Relaxed structures from a DFT study of an O vacancy near the interface of amorphous HfO2 on amorphous In2O3

They can include metastable forms and reference structures, such as a clean host or a free molecule. Learned potentials proposed many of the starting structures, and made any amorphous part.

A reaction's end (H2Hf40In52O157), relaxed in r2SCAN:
251
Lattice="11 0 0 0 11 0 0 0 26.2338" pbc="T T T"
O 10.955 9.544 0.023
O 9.564 7.168 0.23
Hf 7.736 8.161 0.203
O 5.865 9.503 0.212
Hf 5.538 5.502 0.281
H 6.148 2.294 0.352
O 0.062 4.638 0.373
O 1.176 0.958 0.54
In 9.929 0.28 0.639
In 1.835 5.776 0.593
O 3.901 6.528 0.553
O 7.821 0.727 0.756
O 2.71 3.766 1.074
O 2.833 9.712 1.107
In 5.774 0.432 1.332
O 3.837 1.33 1.527
In 0.731 3.019 1.489
In 4.394 8.36 1.491
O 6.472 7.24 1.64
O 8.69 9.247 1.701
O 9.903 2.031 1.903
In 10.728 8.346 1.904
In 7.891 2.899 2.031
O 5.618 4.606 2.058
O 1.52 7.289 2.101
In 2.16 0.194 2.436
In 4.236 3.086 2.697
O 6.131 1.988 2.759
O 0.982 4.787 2.928
O 0.205 10.239 3.018
O 8.243 4.738 3.062
O 5.559 10.114 3.111
O 1.385 1.979 3.297
In 7.434 9.181 3.309
In 6.462 5.954 3.444
O 4.27 7.472 3.439
In 10.133 5.366 3.663
In 2.354 6.452 3.805
O 10.109 7.494 3.802
In 10.296 1.464 3.928
O 8.273 2.007 4.126
O 3.512 4.525 4.162
O 7.182 7.569 4.487
O 2.658 10.564 4.485
In 6.332 0.943 4.611
O 4.306 2.004 4.659
In 1.595 3.62 4.678
O 10.45 3.448 4.808
In 4.203 9.044 4.866
O 7.848 10.416 4.935
In 0.756 9.574 4.99
O 2.223 8.062 5.29
O 6.395 5.01 5.411
In 8.276 3.597 5.513
O 1.292 5.597 5.583
O 10.708 0.464 5.686
O 9.21 5.504 5.695
In 8.948 7.539 5.662
In 4.785 3.708 5.826
In 3.178 0.863 6.135
O 5.079 10.673 6.141
O 6.671 2.39 6.241
O 1.822 2.557 6.454
O 10.354 8.911 6.474
In 8.978 10.568 6.65
O 4.603 7.906 6.654
In 10.755 4.927 7.01
In 2.617 6.733 7.005
O 4.167 5.186 7.245
In 6.009 6.326 7.156
O 7.564 7.887 7.192
O 9.623 3.099 7.438
In 0.316 1.587 7.538
O 4.196 2.32 7.479
O 1.873 10.894 7.619
In 5.992 1.369 7.906
In 5.722 9.319 7.883
O 1.557 5.015 8.143
O 7.392 10.762 8.068
O 10.074 6.455 8.297
O 10.105 0.106 8.393
In 2.957 3.604 8.551
O 7.276 5.133 8.597
O 1.687 7.699 8.582
In 0.371 9.283 8.568
O 4.702 10.935 9.018
In 8.266 7.16 9.086
O 5.937 7.628 9.118
In 8.697 3.488 9.348
O 1.496 2.157 9.371
In 2.657 0.339 9.61
O 6.621 2.365 9.633
In 0.689 6.069 9.708
O 9.564 8.853 9.689
O 10.443 4.366 10
In 8.619 10.795 9.996
O 4.04 4.18 10.189
In 6.031 4.469 10.185
O 1.341 9.976 10.445
O 9.328 1.796 10.635
O 6.682 9.99 10.842
In 5.576 0.792 10.889
In 0.354 2.878 11.095
O 7.925 7.294 11.184
In 5.681 7.99 11.172
O 7.832 4.251 11.303
O 3.572 7.423 11.256
O 3.598 1.115 11.351
O 1.672 4.719 11.542
O 0.467 7.146 11.451
O 5.736 5.886 11.739
In 9.695 8.262 11.809
In 2 8.598 11.865
In 3.654 5.41 11.965
O 9.042 10.278 12.063
In 8.283 2.575 12.433
O 6.735 1.175 12.519
O 0.964 1.587 12.745
In 7.677 5.851 12.742
O 10.232 3.672 12.879
In 0.227 5.502 12.947
In 3.041 2.235 13.047
O 4.459 3.695 13.119
O 5.839 8.664 13.196
In 7.208 10.242 13.232
O 0.216 9.043 13.295
In 10.504 10.992 13.322
O 9.507 6.787 13.406
O 3.128 9.071 13.556
O 9.277 1.561 14.02
O 7.213 3.494 14.17
O 1.607 3.929 14.233
O 3.986 6.085 14.165
O 3.659 1.012 14.608
Hf 0.13 2.654 14.612
O 6.725 6.027 14.579
O 0.792 6.439 14.738
Hf 4.532 8.094 14.722
O 8.748 9.289 14.684
Hf 5.405 4.326 14.803
In 2.254 10.43 14.833
O 0.511 0.545 15.141
Hf 10.455 8.032 15.126
O 6.906 0.355 15.153
Hf 2.438 5.511 15.525
Hf 7.946 2.214 15.614
O 9.694 3.647 15.65
O 1.213 8.828 15.731
O 3.603 3.862 15.934
O 6.18 8.428 15.853
O 3.873 9.755 16.087
Hf 4.937 0.625 16.196
O 5.909 2.608 16.256
O 9.25 6.545 16.271
O 3.354 7.184 16.34
Hf 7.164 6.84 16.441
Hf 8.093 10.081 16.487
O 9.147 0.841 16.596
O 0.896 2.447 16.612
O 5.712 5.365 16.707
O 10.066 9.393 16.902
Hf 9.412 4.747 17.29
Hf 0.098 0.759 17.406
O 1.743 5.062 17.372
Hf 2.291 8.526 17.395
O 8.052 3.239 17.471
O 6.261 10.719 17.482
O 3.674 1.173 17.63
Hf 2.577 3.127 17.648
O 7.856 8.374 17.765
O 1.543 10.418 17.878
Hf 6.251 3.989 17.998
O 0.676 7.493 18.14
O 7.664 5.619 18.24
O 4.409 3.443 18.553
O 10.618 4.453 18.796
Hf 9.923 8.616 18.799
O 8.493 10.384 18.826
O 1.508 1.672 18.957
O 10.094 1.552 19.052
Hf 6.587 9.676 19.127
O 3.188 9.035 19.221
Hf 2.941 0.154 19.373
Hf 1.223 5.825 19.371
O 5.862 7.833 19.39
O 2.139 3.891 19.638
O 3.172 6.258 19.572
O 9.104 7.149 19.883
O 4.985 10.727 19.908
Hf 0.249 2.923 20.14
O 6.152 4.455 20.076
Hf 7.174 6.381 20.204
O 10.515 9.879 20.243
Hf 8.96 0.593 20.441
Hf 4.109 3.668 20.52
Hf 4.061 7.646 20.519
O 7.222 1.782 20.603
O 0.55 7.399 20.665
O 3.675 1.702 20.79
O 7.209 10.232 21.066
O 0.301 4.904 21.192
O 1.935 10.755 21.211
O 8.429 5.126 21.326
O 9.586 2.488 21.36
Hf 5.641 0.765 21.544
O 5.52 6.614 21.529
Hf 0.877 9.088 21.716
Hf 9.922 6.526 21.833
Hf 7.479 3.453 21.861
O 1.098 2.448 21.991
O 3.209 4.723 21.974
O 7.84 7.595 21.96
O 2.822 8.043 22.052
O 5.38 2.84 22.152
O 9.368 0.111 22.391
O 10.043 8.525 22.628
O 4.259 10.89 22.709
Hf 2.503 1.064 22.806
Hf 8.086 9.54 22.872
Hf 1.333 4.439 23.02
O 6.49 4.729 23.25
O 0.641 6.456 23.237
Hf 10.237 1.782 23.323
Hf 6.594 6.737 23.377
O 6.775 0.296 23.517
O 8.198 2.706 23.535
Hf 4.455 4.4 23.605
O 6.224 8.765 23.627
O 2.946 2.843 23.81
O 1.189 9.057 23.803
O 0.89 0.617 23.887
O 9.174 6.311 23.87
O 10.756 3.669 23.985
O 4.635 6.418 24.016
Hf 2.661 7.303 24.005
O 2.522 5.244 24.497
Hf 5.093 10.213 24.487
Hf 10.51 7.894 24.674
O 8.628 9.039 24.799
O 3.303 0.476 24.916
O 3.542 8.919 24.884
O 9.405 1.19 25.077
Hf 7.421 1.768 25.209
In 9.452 4.802 25.327
O 6.932 6.54 25.444
H 5.632 0.807 25.461
O 4.883 3.873 25.504
Hf 1.853 10.124 25.532
O 1.318 7.412 25.598
In 3.302 2.327 25.903
O 7.975 3.634 26.195

A reaction's end (H2Hf40In52O157), relaxed in r2SCAN:
251
Lattice="11 0 0 0 11 0 0 0 26.2338" pbc="T T T"
O 10.971 9.597 0.004
Hf 5.399 5.66 0.202
Hf 7.653 8.212 0.212
O 9.523 7.305 0.314
O 1.27 1.094 0.394
O 10.852 4.644 0.426
O 3.707 6.594 0.477
O 7.588 0.828 0.622
In 9.716 0.147 0.74
In 1.68 5.767 0.82
O 2.817 9.83 1.042
O 2.567 3.785 1.055
In 5.647 0.323 1.391
O 3.823 1.394 1.446
In 0.583 2.993 1.438
O 6.227 7.368 1.512
In 4.079 8.298 1.679
O 8.593 9.408 1.66
O 9.77 1.947 1.854
In 10.754 8.394 1.903
In 7.832 3.038 2.01
O 5.514 4.695 1.961
O 1.683 7.498 2.163
In 2.121 0.265 2.414
O 6.088 2.015 2.583
In 4.184 3.156 2.631
O 8.157 4.97 2.782
O 0.933 4.964 2.86
O 0.146 10.318 2.92
O 5.348 9.934 2.972
O 1.273 2.034 3.221
In 7.345 9.31 3.325
In 6.312 6.048 3.404
In 10.01 5.426 3.57
O 4.278 7.358 3.581
O 10.175 7.557 3.775
In 10.155 1.534 3.929
In 2.282 6.502 3.912
O 8.156 2.274 4.091
O 3.438 4.529 4.13
O 7.24 7.614 4.372
O 2.606 10.617 4.432
In 6.314 1.142 4.614
O 4.327 2.053 4.596
In 1.522 3.659 4.621
O 10.395 3.534 4.676
O 7.828 10.635 4.835
In 4.148 9.077 4.914
In 0.699 9.644 4.953
O 2.178 8.14 5.34
O 6.353 5.071 5.364
O 10.632 0.525 5.648
In 8.227 3.698 5.647
O 1.299 5.616 5.613
O 9.204 5.568 5.641
In 8.943 7.598 5.627
In 4.718 3.778 5.808
In 3.154 0.902 6.108
O 5.047 10.715 6.109
O 6.63 2.479 6.296
O 1.776 2.571 6.373
O 10.316 8.977 6.457
In 8.916 10.607 6.644
O 4.568 7.942 6.694
In 10.754 5.005 6.992
In 2.616 6.793 7.06
O 7.533 7.937 7.141
In 5.993 6.362 7.156
O 4.152 5.226 7.264
O 9.621 3.183 7.416
In 0.302 1.625 7.521
O 4.147 2.358 7.45
O 1.84 10.935 7.615
In 5.946 1.418 7.934
In 5.687 9.365 7.895
O 7.353 10.8 8.08
O 1.544 5.057 8.163
O 10.047 6.498 8.282
O 10.071 0.162 8.38
In 2.952 3.65 8.567
O 7.284 5.16 8.584
O 1.66 7.755 8.62
In 0.355 9.352 8.551
O 4.676 10.974 9.038
In 8.241 7.222 9.062
O 5.963 7.665 9.121
O 1.482 2.201 9.362
In 8.71 3.53 9.361
In 2.635 0.38 9.617
O 6.611 2.393 9.66
In 0.647 6.125 9.696
O 9.556 8.891 9.685
In 8.602 10.832 9.994
O 10.429 4.427 10.062
O 4.05 4.194 10.202
In 6.043 4.496 10.177
O 1.308 10.028 10.475
O 9.342 1.827 10.649
In 5.561 0.834 10.913
O 6.658 10.015 10.889
In 0.365 2.902 11.095
O 7.933 7.326 11.183
O 3.585 7.43 11.243
In 5.681 8.012 11.175
O 7.834 4.269 11.327
O 3.578 1.134 11.378
O 0.483 7.16 11.467
O 1.691 4.702 11.589
O 5.742 5.907 11.741
In 9.709 8.279 11.794
In 2.021 8.616 11.828
In 3.666 5.415 11.96
O 9.043 10.286 12.07
In 8.295 2.587 12.443
O 6.739 1.196 12.543
In 7.686 5.885 12.723
O 0.966 1.591 12.75
O 10.247 3.67 12.914
In 0.228 5.505 12.931
In 3.045 2.251 13.073
O 4.492 3.687 13.126
O 5.853 8.647 13.226
In 7.205 10.244 13.207
In 10.549 0.014 13.257
O 0.223 9.052 13.318
O 9.527 6.797 13.406
O 3.133 9.025 13.56
O 9.291 1.541 14.027
O 7.235 3.474 14.204
O 3.998 6.063 14.172
O 1.651 3.876 14.258
O 3.667 0.98 14.613
Hf 0.145 2.635 14.613
O 6.743 6.013 14.572
O 0.804 6.398 14.746
Hf 4.548 8.061 14.72
O 8.73 9.212 14.717
Hf 5.434 4.304 14.793
In 2.257 10.388 14.816
O 0.521 0.511 15.142
Hf 10.47 8.009 15.106
O 6.918 0.32 15.157
Hf 2.457 5.478 15.519
Hf 7.966 2.175 15.616
O 9.716 3.618 15.668
O 1.229 8.788 15.752
O 3.634 3.831 15.945
O 6.175 8.384 15.895
O 3.871 9.72 16.098
Hf 4.952 0.585 16.18
O 5.93 2.564 16.274
O 9.28 6.517 16.284
Hf 7.189 6.808 16.427
O 3.378 7.138 16.358
Hf 8.102 10.037 16.48
O 9.155 0.796 16.601
O 0.915 2.408 16.625
O 5.741 5.334 16.705
O 10.092 9.391 16.929
Hf 9.435 4.717 17.291
Hf 0.114 0.692 17.367
O 1.778 5.031 17.383
Hf 2.33 8.488 17.397
O 8.079 3.203 17.482
O 6.271 10.658 17.472
O 3.687 1.133 17.62
Hf 2.61 3.081 17.626
O 7.877 8.332 17.791
O 1.563 10.363 17.907
Hf 6.272 3.944 17.978
O 7.679 5.584 18.241
O 0.71 7.461 18.171
O 4.439 3.393 18.556
O 10.652 4.405 18.792
Hf 9.943 8.575 18.797
O 8.493 10.343 18.857
O 10.125 1.48 19.03
O 1.544 1.617 18.96
Hf 6.597 9.645 19.126
O 3.235 8.968 19.26
Hf 2.959 0.103 19.351
Hf 1.259 5.78 19.363
O 5.888 7.806 19.477
O 2.169 3.842 19.633
O 3.22 6.176 19.633
O 5.019 10.766 19.845
O 9.162 7.07 19.875
Hf 0.288 2.864 20.093
O 6.195 4.405 20.076
Hf 7.207 6.336 20.184
O 10.507 9.813 20.288
Hf 9.007 0.537 20.439
Hf 4.133 3.663 20.507
O 7.273 1.744 20.616
Hf 4.08 7.578 20.593
O 0.603 7.35 20.7
O 3.683 1.677 20.811
O 7.19 10.215 21.109
O 0.324 4.851 21.182
O 1.956 10.684 21.202
O 9.673 2.4 21.329
O 8.456 5.075 21.331
Hf 5.646 0.751 21.498
O 5.55 6.505 21.578
Hf 7.495 3.422 21.834
Hf 9.965 6.47 21.823
Hf 0.916 9.024 21.756
O 7.886 7.527 21.937
O 1.134 2.382 21.977
O 3.244 4.68 21.983
O 5.404 2.808 22.139
O 2.846 7.954 22.144
O 9.361 0.069 22.425
O 10.055 8.464 22.643
O 4.297 10.769 22.599
Hf 2.62 1.02 22.735
Hf 8.138 9.437 22.826
Hf 1.365 4.394 22.994
Hf 10.384 1.72 23.248
O 6.541 4.63 23.301
O 0.627 6.377 23.254
Hf 6.678 6.637 23.388
O 8.399 2.729 23.469
O 6.226 8.689 23.511
Hf 4.469 4.345 23.628
O 6.675 0.375 23.676
O 1.012 0.525 23.832
O 2.965 2.794 23.786
O 9.135 6.251 23.878
O 1.164 8.956 23.864
O 10.853 3.565 24.032
Hf 2.612 7.208 24.122
O 4.718 6.331 24.158
Hf 5.053 10.033 24.41
O 2.558 5.168 24.451
Hf 10.47 7.852 24.73
O 8.585 9.016 24.773
O 3.452 0.457 24.855
O 3.489 8.873 24.902
Hf 7.67 1.666 25.023
O 9.55 1.061 25.051
In 9.378 4.658 25.231
H 5.602 1.661 25.538
O 6.981 6.531 25.454
Hf 1.833 10.204 25.468
H 5.522 2.464 25.596
O 4.845 3.862 25.568
O 1.2 7.248 25.652
In 3.021 2.299 25.882
O 7.874 3.48 26.09
O 5.951 9.701 26.224

A reaction's end (H2Hf40In52O157), relaxed in r2SCAN:
251
Lattice="11 0 0 0 11 0 0 0 26.2338" pbc="T T T"
O 10.951 9.545 0.027
O 9.56 7.167 0.232
Hf 7.732 8.16 0.207
O 5.862 9.503 0.215
Hf 5.533 5.499 0.281
H 6.15 2.295 0.359
O 0.058 4.639 0.376
O 1.175 0.959 0.542
In 9.926 0.281 0.641
In 1.831 5.777 0.596
O 3.896 6.526 0.556
O 7.818 0.724 0.759
O 2.706 3.767 1.077
O 2.83 9.711 1.11
In 5.771 0.431 1.336
O 3.834 1.33 1.529
In 0.727 3.02 1.493
In 4.391 8.359 1.493
O 6.468 7.241 1.644
O 8.686 9.245 1.705
O 9.9 2.031 1.904
In 10.724 8.346 1.908
In 7.887 2.898 2.033
O 5.614 4.606 2.059
O 1.516 7.29 2.105
In 2.158 0.194 2.438
In 4.232 3.086 2.699
O 6.127 1.988 2.762
O 0.978 4.788 2.932
O 0.201 10.24 3.022
O 8.24 4.736 3.068
O 5.557 10.115 3.115
O 1.381 1.979 3.3
In 7.431 9.18 3.313
In 6.458 5.954 3.446
O 4.266 7.472 3.443
In 10.13 5.367 3.667
In 2.351 6.452 3.808
O 10.105 7.494 3.806
In 10.293 1.462 3.93
O 8.271 2.003 4.127
O 3.507 4.525 4.165
O 7.178 7.567 4.492
O 2.655 10.563 4.488
In 6.328 0.941 4.614
O 4.301 2.004 4.661
In 1.591 3.619 4.682
O 10.445 3.447 4.809
In 4.2 9.044 4.869
O 7.844 10.414 4.939
In 0.753 9.574 4.994
O 2.22 8.061 5.294
O 6.39 5.01 5.413
In 8.272 3.596 5.511
O 1.287 5.596 5.586
O 10.705 0.464 5.689
O 9.205 5.503 5.699
In 8.944 7.538 5.666
In 4.781 3.708 5.828
In 3.174 0.863 6.138
O 5.075 10.673 6.144
O 6.667 2.39 6.242
O 1.819 2.557 6.458
O 10.351 8.91 6.478
O 4.599 7.906 6.658
In 8.974 10.568 6.653
In 10.75 4.926 7.014
In 2.613 6.732 7.009
O 4.163 5.186 7.248
In 6.005 6.326 7.157
O 7.559 7.887 7.196
O 9.619 3.098 7.441
In 0.311 1.587 7.542
O 4.192 2.32 7.481
O 1.869 10.893 7.621
In 5.988 1.368 7.907
In 5.718 9.318 7.887
O 1.552 5.014 8.147
O 7.388 10.762 8.071
O 10.069 6.455 8.3
O 10.102 0.105 8.397
In 2.953 3.603 8.553
O 7.271 5.133 8.599
O 1.682 7.698 8.585
In 0.366 9.281 8.572
O 4.697 10.935 9.02
In 8.261 7.158 9.09
O 5.932 7.627 9.122
In 8.692 3.487 9.35
O 1.492 2.156 9.374
In 2.652 0.338 9.612
O 6.616 2.365 9.635
In 0.683 6.068 9.712
O 9.559 8.852 9.693
O 10.436 4.365 10.004
In 8.614 10.794 10
O 4.034 4.179 10.192
In 6.026 4.469 10.187
O 1.336 9.975 10.448
O 9.323 1.795 10.638
O 6.676 9.989 10.845
In 5.572 0.792 10.89
In 0.348 2.877 11.098
O 7.92 7.293 11.188
In 5.675 7.989 11.175
O 7.826 4.25 11.306
O 3.566 7.422 11.26
O 3.593 1.113 11.353
O 1.666 4.717 11.546
O 0.461 7.145 11.455
O 5.73 5.884 11.743
In 9.689 8.261 11.812
In 1.995 8.597 11.868
In 3.648 5.409 11.968
O 9.036 10.277 12.066
In 8.277 2.575 12.436
O 6.729 1.175 12.522
O 0.959 1.587 12.748
In 7.671 5.85 12.745
O 10.226 3.671 12.882
In 3.036 2.233 13.049
In 0.221 5.501 12.95
O 4.452 3.694 13.123
O 5.833 8.663 13.199
In 7.202 10.241 13.234
O 0.21 9.042 13.299
In 10.497 10.991 13.327
O 9.501 6.786 13.409
O 3.122 9.07 13.56
O 9.27 1.561 14.024
O 7.207 3.493 14.173
O 1.6 3.929 14.238
O 3.98 6.084 14.169
O 3.654 1.011 14.611
Hf 0.124 2.654 14.615
O 6.72 6.026 14.582
O 0.786 6.439 14.742
Hf 4.526 8.093 14.725
O 8.743 9.289 14.687
Hf 5.399 4.325 14.807
In 2.248 10.428 14.837
O 0.505 0.544 15.145
Hf 10.449 8.031 15.13
O 6.9 0.354 15.156
Hf 2.432 5.51 15.529
Hf 7.94 2.213 15.617
O 9.688 3.646 15.654
O 1.207 8.827 15.735
O 3.597 3.861 15.937
O 6.175 8.426 15.857
O 3.867 9.754 16.091
Hf 4.932 0.624 16.2
O 5.903 2.607 16.259
O 9.244 6.544 16.274
O 3.348 7.183 16.343
Hf 7.158 6.839 16.445
Hf 8.088 10.079 16.49
O 9.141 0.84 16.6
O 0.89 2.446 16.616
O 5.706 5.364 16.711
O 10.06 9.392 16.906
Hf 9.406 4.746 17.294
Hf 0.092 0.758 17.409
O 1.738 5.061 17.376
Hf 2.285 8.525 17.399
O 8.046 3.238 17.474
O 6.255 10.717 17.485
O 3.668 1.172 17.633
Hf 2.571 3.126 17.652
O 7.849 8.373 17.769
O 1.538 10.417 17.882
Hf 6.245 3.988 18.002
O 0.671 7.492 18.144
O 7.658 5.617 18.243
O 4.403 3.441 18.556
O 10.613 4.452 18.8
Hf 9.918 8.614 18.802
O 8.488 10.383 18.831
O 1.502 1.67 18.961
O 10.088 1.551 19.056
Hf 6.582 9.675 19.13
O 3.183 9.034 19.226
Hf 2.935 0.153 19.376
Hf 1.217 5.824 19.375
O 5.857 7.833 19.395
O 2.134 3.89 19.642
O 3.167 6.255 19.576
O 9.099 7.147 19.887
O 4.979 10.728 19.91
Hf 0.244 2.922 20.144
O 6.146 4.455 20.079
Hf 7.169 6.38 20.208
O 10.511 9.877 20.246
Hf 8.954 0.593 20.445
Hf 4.103 3.668 20.523
Hf 4.056 7.644 20.523
O 7.216 1.782 20.605
O 0.546 7.397 20.669
O 3.669 1.701 20.793
O 7.201 10.233 21.07
O 0.296 4.903 21.195
O 1.93 10.753 21.214
O 8.423 5.125 21.331
O 9.58 2.488 21.363
Hf 5.634 0.765 21.545
O 5.515 6.612 21.534
Hf 0.871 9.087 21.72
Hf 9.916 6.525 21.837
Hf 7.473 3.452 21.865
O 1.092 2.447 21.995
O 3.204 4.721 21.979
O 7.834 7.595 21.963
O 2.817 8.04 22.056
O 5.374 2.84 22.154
O 9.362 0.111 22.394
O 10.038 8.524 22.632
O 4.257 10.89 22.713
Hf 2.498 1.063 22.81
Hf 8.079 9.541 22.877
Hf 1.327 4.438 23.024
O 0.634 6.455 23.243
Hf 10.232 1.782 23.326
O 6.485 4.727 23.254
Hf 6.591 6.736 23.381
O 6.772 0.292 23.527
O 8.191 2.703 23.537
Hf 4.449 4.398 23.609
O 6.218 8.763 23.631
O 2.938 2.842 23.814
O 1.185 9.055 23.806
O 0.884 0.616 23.89
O 9.166 6.311 23.873
O 10.749 3.669 23.988
O 4.632 6.414 24.022
Hf 2.657 7.302 24.01
O 2.517 5.242 24.501
Hf 5.09 10.213 24.492
Hf 10.505 7.893 24.677
O 8.623 9.039 24.803
O 3.298 0.474 24.917
O 3.538 8.917 24.888
O 9.4 1.19 25.079
Hf 7.416 1.767 25.213
In 9.448 4.803 25.331
O 6.928 6.539 25.449
H 5.623 0.811 25.47
O 4.878 3.868 25.507
Hf 1.85 10.121 25.535
O 1.315 7.413 25.602
In 3.292 2.324 25.907
O 7.972 3.635 26.198

A reaction's end (H2Hf40In52O157), relaxed in r2SCAN:
251
Lattice="11 0 0 0 11 0 0 0 26.2338" pbc="T T T"
O 10.98 9.596 0.001
Hf 5.407 5.658 0.199
Hf 7.66 8.211 0.208
O 9.531 7.304 0.311
O 1.279 1.093 0.39
O 10.86 4.643 0.424
O 3.716 6.594 0.473
O 7.596 0.828 0.619
In 9.724 0.145 0.737
In 1.688 5.766 0.817
O 2.826 9.829 1.039
O 2.575 3.784 1.052
In 5.655 0.322 1.388
O 3.832 1.393 1.442
In 0.592 2.991 1.434
O 6.236 7.366 1.51
In 4.087 8.297 1.676
O 8.601 9.407 1.657
O 9.779 1.945 1.85
In 10.763 8.393 1.9
In 7.841 3.034 2.007
O 5.522 4.694 1.959
O 1.691 7.497 2.16
In 2.13 0.264 2.41
O 6.096 2.014 2.58
In 4.193 3.154 2.628
O 8.165 4.966 2.78
O 0.943 4.963 2.857
O 0.155 10.317 2.917
O 5.357 9.932 2.969
O 1.282 2.033 3.217
In 7.353 9.308 3.322
In 6.321 6.046 3.401
In 10.019 5.424 3.566
O 4.286 7.357 3.578
O 10.181 7.555 3.77
In 10.165 1.532 3.925
In 2.291 6.5 3.909
O 8.166 2.27 4.088
O 3.447 4.528 4.127
O 7.248 7.612 4.369
O 2.615 10.615 4.429
In 6.323 1.14 4.611
O 4.336 2.051 4.593
In 1.531 3.658 4.618
O 10.404 3.532 4.671
O 7.836 10.632 4.832
In 4.157 9.075 4.911
In 0.709 9.643 4.95
O 2.187 8.139 5.338
O 6.362 5.069 5.361
O 10.641 0.523 5.645
In 8.237 3.696 5.643
O 1.307 5.614 5.61
O 9.213 5.566 5.638
In 8.952 7.596 5.623
In 4.727 3.776 5.805
In 3.163 0.9 6.105
O 5.056 10.713 6.106
O 6.639 2.478 6.292
O 1.785 2.569 6.369
O 10.325 8.975 6.453
In 8.925 10.605 6.641
O 4.577 7.941 6.691
In 10.763 5.004 6.989
In 2.626 6.791 7.057
O 7.543 7.935 7.138
In 6.003 6.36 7.153
O 4.161 5.224 7.261
O 4.156 2.357 7.447
O 9.63 3.182 7.412
In 0.31 1.623 7.518
O 1.849 10.933 7.612
In 5.956 1.417 7.93
In 5.697 9.364 7.892
O 7.362 10.799 8.077
O 1.554 5.056 8.16
O 10.057 6.497 8.279
O 10.08 0.16 8.377
In 0.364 9.35 8.548
In 2.961 3.649 8.564
O 7.293 5.159 8.581
O 1.67 7.754 8.618
O 4.685 10.973 9.035
In 8.251 7.221 9.059
O 5.972 7.663 9.118
O 1.491 2.2 9.358
In 8.719 3.529 9.356
In 2.643 0.379 9.613
O 6.62 2.392 9.656
In 0.656 6.123 9.693
O 9.565 8.889 9.682
In 8.611 10.831 9.991
O 10.439 4.425 10.056
O 4.059 4.192 10.199
In 6.051 4.495 10.173
O 1.317 10.026 10.472
O 9.35 1.826 10.645
In 5.57 0.833 10.909
O 6.667 10.014 10.886
In 0.374 2.901 11.092
O 7.941 7.325 11.18
O 3.593 7.428 11.24
In 5.69 8.011 11.172
O 7.843 4.268 11.323
O 3.587 1.132 11.374
O 0.491 7.159 11.464
O 1.7 4.701 11.585
O 5.75 5.905 11.738
In 9.717 8.278 11.791
In 2.029 8.614 11.825
In 3.674 5.413 11.957
O 9.052 10.284 12.067
In 8.303 2.586 12.439
O 6.748 1.195 12.539
O 0.975 1.59 12.747
In 7.695 5.884 12.72
O 10.256 3.669 12.909
In 0.236 5.504 12.928
In 3.053 2.249 13.069
O 4.5 3.686 13.123
O 5.862 8.646 13.223
In 7.214 10.243 13.204
In 10.557 0.013 13.254
O 0.231 9.051 13.314
O 9.535 6.795 13.403
O 3.141 9.024 13.556
O 9.299 1.54 14.023
O 7.243 3.474 14.2
O 4.007 6.062 14.169
O 1.659 3.876 14.254
O 3.675 0.98 14.61
Hf 0.154 2.634 14.609
O 6.752 6.012 14.569
O 0.813 6.398 14.742
Hf 4.556 8.06 14.716
O 8.738 9.211 14.713
Hf 5.442 4.304 14.79
In 2.265 10.387 14.813
O 0.53 0.511 15.138
Hf 10.479 8.008 15.103
O 6.927 0.319 15.153
Hf 2.465 5.477 15.516
Hf 7.975 2.175 15.612
O 9.724 3.617 15.664
O 1.238 8.787 15.749
O 3.642 3.831 15.941
O 6.183 8.384 15.891
O 3.88 9.719 16.094
Hf 4.96 0.584 16.176
O 5.938 2.564 16.271
O 9.289 6.517 16.281
Hf 7.197 6.807 16.423
O 3.386 7.137 16.354
Hf 8.111 10.036 16.476
O 9.164 0.795 16.597
O 0.923 2.407 16.621
O 5.749 5.334 16.701
O 10.101 9.391 16.925
Hf 9.444 4.717 17.287
Hf 0.123 0.691 17.364
O 1.786 5.031 17.379
Hf 2.338 8.487 17.393
O 8.087 3.203 17.478
O 6.279 10.658 17.468
O 3.695 1.133 17.616
Hf 2.618 3.081 17.622
O 7.886 8.331 17.787
O 1.572 10.362 17.904
Hf 6.28 3.944 17.974
O 7.687 5.584 18.238
O 0.718 7.46 18.168
O 4.447 3.392 18.553
O 10.66 4.405 18.789
Hf 9.952 8.575 18.793
O 8.502 10.343 18.853
O 10.134 1.48 19.026
O 1.552 1.617 18.956
Hf 6.605 9.644 19.123
Hf 2.967 0.103 19.347
O 3.244 8.968 19.256
Hf 1.267 5.779 19.36
O 5.896 7.806 19.474
O 2.178 3.841 19.63
O 3.228 6.177 19.629
O 5.027 10.766 19.842
O 9.171 7.07 19.872
Hf 0.297 2.864 20.089
O 6.204 4.404 20.073
Hf 7.216 6.336 20.181
O 10.515 9.813 20.285
Hf 9.015 0.537 20.436
Hf 4.141 3.662 20.504
O 7.281 1.744 20.612
Hf 4.088 7.578 20.589
O 0.611 7.35 20.697
O 3.691 1.676 20.807
O 7.198 10.214 21.106
O 0.332 4.851 21.179
O 1.964 10.684 21.199
O 9.681 2.399 21.326
O 8.464 5.074 21.328
Hf 5.655 0.75 21.494
O 5.559 6.504 21.574
Hf 7.503 3.421 21.83
Hf 9.973 6.469 21.82
Hf 0.925 9.024 21.753
O 7.894 7.527 21.934
O 1.142 2.382 21.973
O 3.252 4.68 21.979
O 5.412 2.806 22.135
O 2.854 7.954 22.141
O 9.369 0.069 22.422
O 10.063 8.464 22.64
O 4.305 10.768 22.595
Hf 2.628 1.02 22.731
Hf 8.146 9.436 22.823
Hf 1.373 4.394 22.99
Hf 10.393 1.719 23.244
O 6.549 4.629 23.298
O 0.635 6.377 23.25
Hf 6.686 6.637 23.385
O 8.408 2.728 23.466
O 6.235 8.688 23.508
Hf 4.477 4.345 23.625
O 6.684 0.374 23.673
O 1.021 0.524 23.828
O 2.973 2.793 23.783
O 9.144 6.25 23.875
O 1.172 8.955 23.86
O 10.862 3.564 24.028
Hf 2.62 7.207 24.118
O 4.725 6.331 24.153
O 2.566 5.168 24.448
Hf 5.061 10.033 24.406
Hf 10.478 7.851 24.727
O 8.593 9.016 24.77
O 3.462 0.456 24.851
O 3.497 8.872 24.898
O 9.559 1.059 25.047
Hf 7.681 1.664 25.019
In 9.386 4.657 25.228
H 5.61 1.657 25.529
O 6.988 6.53 25.45
Hf 1.842 10.204 25.465
H 5.534 2.457 25.592
O 4.852 3.863 25.565
O 1.209 7.247 25.649
In 3.031 2.299 25.879
O 7.883 3.478 26.086
O 5.96 9.7 26.221
